Relaxed crystal structures

InNbS2 (P-6m2), relaxed in r2SCAN+rVV10:
{"group": "P-6m2", "cell": {"a": 3.32, "c": 8.268}, "sites": [["Nb", "1a", 0, 0, 0], ["In", "1f", "2/3", "1/3", 0.5], ["S", "2h", "1/3", "2/3", 0.1906]]}

InNbMo2S6 (P-62m), relaxed in r2SCAN+rVV10:
{"group": "P-62m", "cell": {"a": 5.608, "c": 7.89}, "sites": [["Nb", "1a", 0, 0, 0], ["In", "1b", 0, 0, 0.5], ["Mo", "2c", "1/3", "2/3", 0], ["S", "6i", 0.3413, 0, 0.1971]]}

ScInZr2S6 (P63/mcm), relaxed in r2SCAN+rVV10:
{"group": "P6_3/mcm", "cell": {"a": 6.381, "c": 14.969}, "sites": [["In", "2a", 0, 0, 0.25], ["Sc", "2b", 0, 0, 0], ["Zr", "4d", "1/3", "2/3", 0], ["S", "12k", 0.336, 0, 0.0965]]}

Na2MgIn2S5 (R3m), relaxed in r2SCAN:
{"group": "R3m", "cell": {"a": 3.812, "c": 49.086}, "sites": [["Mg", "3a", 0, 0, 0], ["In", "3a", 0, 0, 0.4039], ["In", "3a", 0, 0, 0.206], ["Na", "3a", 0, 0, 0.8059], ["Na", "3a", 0, 0, 0.6081], ["S", "3a", 0, 0, 0.7065], ["S", "3a", 0, 0, 0.0998], ["S", "3a", 0, 0, 0.509], ["S", "3a", 0, 0, 0.902], ["S", "3a", 0, 0, 0.3114]]}

NaZn2InS4 (P-3m1), relaxed in r2SCAN:
{"group": "P-3m1", "cell": {"a": 3.813, "c": 12.961}, "sites": [["In", "1a", 0, 0, 0], ["Na", "1b", 0, 0, 0.5], ["Zn", "2d", "1/3", "2/3", 0.2875], ["S", "2d", "1/3", "2/3", 0.1088], ["S", "2d", "2/3", "1/3", 0.3541]]}

Na2MgIn2S5 (R3m), relaxed in r2SCAN:
{"group": "R3m", "cell": {"a": 3.814, "c": 98.134}, "sites": [["Mg", "3a", 0, 0, 0], ["Mg", "3a", 0, 0, 0.6978], ["In", "3a", 0, 0, 0.3998], ["In", "3a", 0, 0, 0.8008], ["In", "3a", 0, 0, 0.2019], ["In", "3a", 0, 0, 0.603], ["Na", "3a", 0, 0, 0.1008], ["Na", "3a", 0, 0, 0.5019], ["Na", "3a", 0, 0, 0.9029], ["Na", "3a", 0, 0, 0.304], ["S", "3a", 0, 0, 0.3535], ["S", "3a", 0, 0, 0.0511], ["S", "3a", 0, 0, 0.7477], ["S", "3a", 0, 0, 0.4523], ["S", "3a", 0, 0, 0.1488], ["S", "3a", 0, 0, 0.8534], ["S", "3a", 0, 0, 0.5499], ["S", "3a", 0, 0, 0.2545], ["S", "3a", 0, 0, 0.951], ["S", "3a", 0, 0, 0.6557]]}

NaInAl2S4 (P4/mcc), relaxed in r2SCAN+rVV10:
{"group": "P4/mcc", "cell": {"a": 7.527, "c": 5.928}, "sites": [["Na", "2a", 0, 0, 0.25], ["In", "2d", 0.5, 0.5, 0], ["Al", "4f", 0, 0.5, 0.25], ["S", "8m", 0.1498, 0.3294, 0]]}

Na2MgIn2S5 (R3m), relaxed in r2SCAN+rVV10:
{"group": "R3m", "cell": {"a": 3.799, "c": 97.451}, "sites": [["Mg", "3a", 0, 0, 0], ["Mg", "3a", 0, 0, 0.6979], ["In", "3a", 0, 0, 0.3998], ["In", "3a", 0, 0, 0.8009], ["In", "3a", 0, 0, 0.2019], ["In", "3a", 0, 0, 0.603], ["Na", "3a", 0, 0, 0.1008], ["Na", "3a", 0, 0, 0.5018], ["Na", "3a", 0, 0, 0.9029], ["Na", "3a", 0, 0, 0.304], ["S", "3a", 0, 0, 0.3534], ["S", "3a", 0, 0, 0.051], ["S", "3a", 0, 0, 0.7479], ["S", "3a", 0, 0, 0.4522], ["S", "3a", 0, 0, 0.149], ["S", "3a", 0, 0, 0.8533], ["S", "3a", 0, 0, 0.55], ["S", "3a", 0, 0, 0.2543], ["S", "3a", 0, 0, 0.9511], ["S", "3a", 0, 0, 0.6556]]}
